Relaxed crystal structures

Re3Ge7 (Cmcm), relaxed in r2SCAN:
{"group": "Cmcm", "cell": {"a": 3.251, "b": 9.022, "c": 22}, "sites": [["Re", "4c", 0, 0.0173, 0.25], ["Re", "8f", 0, 0.4264, 0.5594], ["Ge", "4c", 0, 0.734, 0.25], ["Ge", "8f", 0, 0.1455, 0.5312], ["Ge", "8f", 0, 0.1747, 0.1364], ["Ge", "8f", 0, 0.4399, 0.1622]]}

CuGe (Imma), relaxed in r2SCAN:
{"group": "Imma", "cell": {"a": 4.149, "b": 5.199, "c": 11.337}, "sites": [["Cu", "4a", 0, 0, 0], ["Cu", "4e", 0, 0.25, 0.192], ["Ge", "4e", 0, 0.25, 0.4266], ["Ge", "4e", 0, 0.25, 0.8109]]}
